Relaxed structures: F-43m AlAs(111)B on R-3c Al2O3(0001)

4 cells of AlAs(111)B on 3 of Al2O3(0001), with [1-10] along [10-10]; the film is strained by +2.6% and +2.6% in the plane and −1.2% along its normal. The learned potential PET-MAD placed the film on the substrate, for up to three pairs of terminations. DFT then relaxed up to 6 Å on each side of the interface, with the rest of the substrate held and the rest of the film rigid, and the same atoms of each slab alone.

The interface (76 Al, 28 As and 72 O atoms), relaxed in r2SCAN+rVV10:
176
Lattice="0 8.2256 0 -7.1236 -4.1128 0 0 0 51.2" pbc="T T F"
Al -2.374 -1.37 6.639
Al -4.748 2.742 6.639
Al 0.001 2.742 6.639
O -6.32 -2.845 6.832
O -4.053 -1.332 6.831
O -6.249 0.062 6.832
O -1.5 0.062 6.832
O -3.945 1.268 6.832
O -6.427 2.781 6.831
O -1.678 2.781 6.831
O -3.874 4.175 6.832
O -1.571 5.381 6.832
Al -2.374 1.37 7.715
Al -4.749 5.483 7.715
Al 0 5.483 7.715
Al -4.749 0 7.978
Al 0 0 7.978
Al -2.374 4.112 7.978
O -5.489 -1.463 8.978
O -3.112 0.089 8.979
O -5.646 1.371 8.98
O -0.896 1.371 8.98
O -3.115 2.649 8.978
O -5.486 4.202 8.979
O -0.737 4.202 8.979
O -3.271 5.484 8.98
O -0.74 6.762 8.978
Al -4.749 2.741 9.853
Al 0 2.741 9.853
Al -2.374 6.854 9.853
Al -4.749 -2.742 10.31
Al -2.375 1.371 10.31
Al 0 5.484 10.31
O -6.396 -2.631 11.156
O -3.829 -1.371 11.156
O -6.396 -0.111 11.156
O -1.647 -0.111 11.156
O -4.022 1.482 11.156
O -6.203 2.742 11.156
O -1.454 2.742 11.156
O -4.022 4.001 11.156
O -1.647 5.595 11.156
Al -4.749 0 11.994
Al 0 0 11.994
Al -2.374 4.113 11.994
Al -2.374 -1.371 12.477
Al -4.749 2.742 12.477
Al 0 2.742 12.477
O -5.476 -1.259 13.315
O -3.295 0 13.315
O -5.476 1.26 13.315
O -0.727 1.259 13.315
O -3.102 2.853 13.315
O -5.669 4.113 13.315
O -0.92 4.113 13.315
O -3.102 5.372 13.315
O -0.727 6.966 13.315
Al -4.749 -2.742 14.153
Al -2.374 1.371 14.153
Al 0 5.484 14.153
Al -4.749 0 14.635
Al 0 0 14.635
Al -2.374 4.113 14.635
O -6.203 -2.742 15.473
O -4.022 -1.482 15.473
O -6.396 0.111 15.473
O -1.647 0.111 15.473
O -3.829 1.371 15.473
O -6.396 2.63 15.473
O -1.647 2.631 15.473
O -4.022 4.224 15.473
O -1.454 5.484 15.473
Al -2.374 -1.371 16.311
Al -4.749 2.742 16.311
Al 0 2.742 16.311
Al -4.749 -2.742 16.794
Al -2.374 1.371 16.794
Al 0 5.484 16.794
O -5.669 -1.371 17.632
O -3.102 -0.111 17.632
O -5.476 1.482 17.632
O -0.727 1.482 17.632
O -3.295 2.742 17.632
O -5.476 4.001 17.632
O -0.727 4.001 17.632
O -3.102 5.595 17.632
O -0.92 6.855 17.632
Al -4.738 0.001 18.466
Al -0.007 0.009 18.466
Al -2.379 4.103 18.466
Al -7.117 -1.408 18.955
Al -2.409 -1.358 18.956
Al -4.72 2.766 18.956
O -6.372 -2.869 19.789
O -4.047 -1.272 19.788
O -6.219 0.01 19.804
O -1.459 -0.032 19.802
O -4.047 1.28 19.802
O -6.397 2.835 19.805
O -1.617 2.865 19.802
O -3.827 4.142 19.788
O -1.63 5.381 19.804
Al 0.001 5.483 20.476
Al -4.749 -2.742 20.819
Al -2.374 1.371 20.793
Al -4.761 0.016 21.083
Al -2.354 4.116 21.084
Al -0.007 8.207 21.084
O -3.196 0.128 21.879
O -0.886 1.282 21.88
O -3.04 2.705 21.88
O -5.476 -1.388 21.952
O -5.558 4.178 21.954
O -3.213 5.437 21.952
O -5.61 1.444 22.115
O -0.693 4.137 22.116
O -0.82 6.759 22.119
Al -7.066 -1.621 22.614
Al -2.621 -1.294 22.614
Al -4.56 2.916 22.614
Al -7.123 1.372 23.064
As -3.384 -0.785 24.993
As -0.004 1.584 24.996
As -3.741 3.323 24.993
As -7.117 1.371 25.394
Al -2.378 1.375 25.803
Al -5.77 -0.705 25.893
Al -5.998 3.586 25.891
Al -2.469 5.357 25.89
As -5.893 -0.672 28.344
As -2.369 1.38 28.29
As -5.952 3.466 28.343
As -2.383 5.458 28.342
Al -4.742 -2.731 29.104
Al -1.18 -0.675 29.104
Al -4.742 1.382 29.104
Al -1.18 3.438 29.104
As -4.742 -2.731 31.564
As -1.181 -0.674 31.564
As -4.742 1.382 31.564
As -1.181 3.438 31.564
Al -7.116 -2.731 32.338
Al -3.555 -0.675 32.338
Al -7.116 1.382 32.338
Al -3.555 3.438 32.338
As -7.117 -2.731 34.797
As -3.555 -0.674 34.797
As -7.117 1.382 34.797
As -3.555 3.438 34.797
Al -5.929 -0.675 35.571
Al -2.367 1.382 35.571
Al -5.929 3.438 35.571
Al -2.367 5.495 35.571
As -5.93 -0.674 38.031
As -2.368 1.382 38.031
As -5.93 3.439 38.031
As -2.368 5.495 38.031
Al -4.742 -2.731 38.805
Al -1.18 -0.675 38.805
Al -4.742 1.382 38.805
Al -1.18 3.438 38.805
As -4.738 -2.734 41.261
As -1.191 -0.686 41.261
As -4.747 1.38 41.251
As -1.189 3.442 41.261
Al -7.12 -2.735 41.976
Al -3.561 -0.678 42.09
Al -7.121 1.378 42.089
Al -3.559 3.435 42.089
As -0.006 1.374 44.483
As -3.465 -0.858 44.563
Al -5.853 -0.53 44.587
Al -2.555 1.374 44.583
Al -5.856 3.277 44.589
As -3.468 3.605 44.561
As -0.208 5.485 44.56

The strained slab of F-43m AlAs(111)B alone (28 Al and 28 As atoms), relaxed in r2SCAN+rVV10:
56
Lattice="0 8.2256 0 -7.1236 -4.1128 0 0 0 33.6" pbc="T T F"
Al -4.755 1.361 6.564
As -0.001 1.369 7.301
As -3.622 -0.584 7.518
As -7.004 1.369 7.521
As -3.629 3.31 7.516
Al -2.377 5.479 8.025
Al -6.02 -0.834 8.383
Al -2.207 1.367 8.38
Al -6.022 3.57 8.38
As -2.372 5.482 10.577
As -5.935 -0.689 10.814
As -2.367 1.371 10.81
As -5.934 3.43 10.81
Al -4.745 1.372 11.521
Al -1.183 3.428 11.521
Al -4.745 5.485 11.521
Al -1.183 7.541 11.521
As -4.745 1.372 13.98
As -1.183 3.428 13.98
As -4.745 5.485 13.98
As -1.183 7.541 13.98
Al -7.119 -2.741 14.754
Al -3.557 -0.685 14.754
Al -7.119 1.372 14.754
Al -3.557 3.428 14.754
As -7.12 -2.741 17.214
As -3.558 -0.684 17.214
As -7.12 1.372 17.214
As -3.558 3.428 17.214
Al -5.932 -0.685 17.988
Al -2.37 1.372 17.988
Al -5.932 3.428 17.988
Al -2.37 5.484 17.988
As -5.933 -0.684 20.448
As -2.371 1.372 20.448
As -5.933 3.428 20.448
As -2.371 5.485 20.448
Al -4.745 1.372 21.222
Al -1.183 3.428 21.222
Al -4.745 5.485 21.222
Al -1.183 7.541 21.222
As -4.75 1.37 23.667
As -1.192 3.432 23.677
As -4.741 5.482 23.678
As -1.194 7.53 23.678
Al -7.123 -2.745 24.392
Al -3.563 -0.688 24.507
Al -3.562 3.425 24.506
Al -0.001 5.48 24.506
As -0.009 1.364 26.9
As -3.467 -0.868 26.98
Al -5.856 -0.54 27.003
Al -2.558 1.364 27
Al -5.859 3.267 27.006
As -3.47 3.595 26.978
As -0.211 5.475 26.977

The interface (76 Al, 28 As and 72 O atoms), relaxed in r2SCAN+rVV10:
176
Lattice="0 8.2256 0 -7.1236 -4.1128 0 0 0 53.76" pbc="T T F"
Al -2.374 -1.37 6.799
Al -4.748 2.742 6.799
Al 0.001 2.742 6.799
O -6.32 -2.845 6.992
O -4.053 -1.332 6.991
O -6.249 0.062 6.992
O -1.5 0.062 6.992
O -3.945 1.268 6.992
O -6.427 2.781 6.991
O -1.678 2.781 6.991
O -3.874 4.175 6.992
O -1.571 5.381 6.992
Al -2.374 1.37 7.874
Al -4.749 5.483 7.874
Al 0 5.483 7.874
Al -4.749 0 8.138
Al 0 0 8.138
Al -2.374 4.112 8.138
O -5.489 -1.463 9.138
O -3.112 0.089 9.138
O -5.646 1.371 9.139
O -0.896 1.371 9.139
O -3.115 2.649 9.138
O -5.486 4.202 9.138
O -0.737 4.202 9.138
O -3.271 5.484 9.139
O -0.74 6.762 9.138
Al -4.749 2.741 10.013
Al 0 2.741 10.013
Al -2.374 6.854 10.013
Al -4.749 -2.742 10.47
Al -2.375 1.371 10.47
Al 0 5.484 10.47
O -6.396 -2.631 11.315
O -3.829 -1.371 11.315
O -6.396 -0.111 11.315
O -1.647 -0.111 11.315
O -4.022 1.482 11.315
O -6.203 2.742 11.315
O -1.454 2.742 11.315
O -4.022 4.001 11.315
O -1.647 5.595 11.315
Al -4.749 0 12.153
Al 0 0 12.153
Al -2.374 4.113 12.153
Al -2.374 -1.371 12.636
Al -4.749 2.742 12.636
Al 0 2.742 12.636
O -5.476 -1.259 13.474
O -3.295 0 13.474
O -5.476 1.26 13.474
O -0.727 1.259 13.474
O -3.102 2.853 13.474
O -5.669 4.113 13.474
O -0.92 4.113 13.474
O -3.102 5.372 13.474
O -0.727 6.966 13.474
Al -4.749 -2.742 14.312
Al -2.374 1.371 14.312
Al 0 5.484 14.312
Al -4.749 0 14.795
Al 0 0 14.795
Al -2.374 4.113 14.795
O -6.203 -2.742 15.633
O -4.022 -1.482 15.633
O -6.396 0.111 15.633
O -1.647 0.111 15.633
O -3.829 1.371 15.633
O -6.396 2.63 15.633
O -1.647 2.631 15.633
O -4.022 4.224 15.633
O -1.454 5.484 15.633
Al -2.374 -1.371 16.471
Al -4.749 2.742 16.471
Al 0 2.742 16.471
Al -4.749 -2.742 16.954
Al -2.374 1.371 16.954
Al 0 5.484 16.954
O -5.669 -1.371 17.792
O -3.102 -0.111 17.792
O -5.476 1.482 17.792
O -0.727 1.482 17.792
O -3.295 2.742 17.792
O -5.476 4.001 17.792
O -0.727 4.001 17.792
O -3.102 5.595 17.792
O -0.92 6.855 17.792
Al -4.753 0.001 18.633
Al -7.122 4.109 18.633
Al -2.372 4.116 18.633
Al -2.379 -1.367 19.102
Al -4.743 2.744 19.103
Al -0.001 2.735 19.102
O -6.217 -0.007 19.947
O -6.385 2.844 19.946
O -1.645 5.387 19.947
O -6.379 -2.834 19.988
O -4.014 -1.285 19.988
O -1.476 0.01 19.967
O -4.002 1.272 19.965
O -1.646 2.829 19.965
O -3.854 4.118 19.987
Al 0.001 5.483 20.915
Al -2.374 1.371 20.965
Al -4.749 5.482 21.006
Al -4.753 -0.015 21.227
Al -7.109 4.115 21.227
Al -2.385 4.122 21.226
O -3.186 0.101 22.137
O -5.635 1.306 22.055
O -0.869 1.302 22.136
O -3.069 2.707 22.134
O -0.8 4.225 22.055
O -0.688 6.804 22.056
O -5.467 -1.406 22.157
O -5.547 4.191 22.157
O -3.232 5.436 22.157
Al -4.75 2.706 22.405
Al -0.028 2.758 22.395
Al -2.345 6.87 22.394
As -1.302 -0.644 24.967
As -4.656 1.485 24.966
As -1.148 3.315 24.966
Al -6.165 -0.13 25.944
Al -1.785 5.428 25.949
Al -2.37 1.379 25.975
Al -6.287 2.964 25.953
As -5.878 -0.689 28.319
As -5.948 3.49 28.326
As -2.409 5.45 28.324
As -2.373 1.379 28.41
Al -3.528 -0.683 29.12
Al -7.12 1.377 29.102
Al -0.012 1.408 29.118
Al -3.577 3.408 29.12
As -3.564 -0.686 31.575
As -0.002 1.37 31.575
As -3.564 3.427 31.575
As -0.002 5.483 31.575
Al -4.75 -2.742 32.35
Al -1.188 -0.686 32.35
Al -4.75 1.371 32.35
Al -1.188 3.427 32.35
As -4.751 -2.743 34.809
As -1.189 -0.686 34.809
As -4.751 1.37 34.809
As -1.189 3.427 34.809
Al -5.938 -0.686 35.583
Al -2.376 1.371 35.583
Al -5.938 3.427 35.583
Al -2.376 5.484 35.583
As -5.938 -0.686 38.043
As -2.376 1.37 38.043
As -5.938 3.427 38.043
As -2.376 5.483 38.043
Al -3.563 -0.686 38.817
Al -0.001 1.371 38.817
Al -3.563 3.427 38.817
Al -0.001 5.484 38.817
As -3.564 -0.686 41.276
As -0.002 1.37 41.276
As -3.564 3.427 41.276
As -0.002 5.483 41.276
Al -1.193 3.435 41.955
Al -4.741 5.483 41.955
Al -1.193 7.532 41.956
Al -4.75 1.371 42.303
As -1.193 3.428 44.39
As -4.745 5.473 44.389
As -1.192 7.528 44.39
Al -2.377 5.478 44.581
As -4.749 1.361 44.99
Al -6.08 -0.936 45.442
Al -2.09 1.364 45.448
Al -6.079 3.659 45.443
As 0 1.364 46.953

The strained slab of F-43m AlAs(111)B alone (28 Al and 28 As atoms), relaxed in r2SCAN+rVV10:
56
Lattice="0 8.2256 0 -7.1236 -4.1128 0 0 0 35.84" pbc="T T F"
As -1.204 -0.626 6.911
As -4.688 1.384 6.91
As -1.211 3.386 6.908
Al -6.221 -0.172 7.942
Al -2.371 1.377 7.929
Al -6.223 2.928 7.944
Al -1.784 5.494 7.943
As -5.908 -0.715 10.318
As -5.907 3.467 10.32
As -2.406 5.489 10.319
As -2.365 1.376 10.376
Al -3.543 -0.663 11.108
Al -7.115 1.374 11.093
Al -0.012 1.375 11.108
Al -3.542 3.413 11.108
As -7.106 -2.741 13.566
As -3.544 -0.684 13.566
As -7.106 1.372 13.566
As -3.544 3.428 13.566
Al -4.731 1.372 14.34
Al -1.169 3.429 14.34
Al -4.731 5.485 14.34
Al -1.169 7.542 14.34
As -4.731 1.372 16.799
As -1.169 3.428 16.799
As -4.731 5.485 16.799
As -1.169 7.541 16.799
Al -5.918 -0.684 17.573
Al -2.356 1.372 17.573
Al -5.918 3.429 17.573
Al -2.356 5.485 17.573
As -5.918 -0.684 20.033
As -2.357 1.372 20.033
As -5.918 3.428 20.033
As -2.357 5.485 20.033
Al -7.105 -2.74 20.807
Al -3.543 -0.684 20.807
Al -7.105 1.372 20.807
Al -3.543 3.429 20.807
As -7.106 -2.741 23.266
As -3.544 -0.684 23.266
As -7.106 1.372 23.266
As -3.544 3.428 23.266
Al -1.173 3.437 23.945
Al -4.721 5.485 23.945
Al -1.173 7.534 23.946
Al -4.73 1.373 24.293
As -1.173 3.43 26.38
As -4.725 5.475 26.379
As -1.173 7.53 26.38
Al -2.357 5.48 26.571
As -4.729 1.363 26.98
Al -6.06 -0.935 27.432
Al -2.07 1.366 27.438
Al -6.059 3.661 27.433
As -7.104 -2.747 28.943
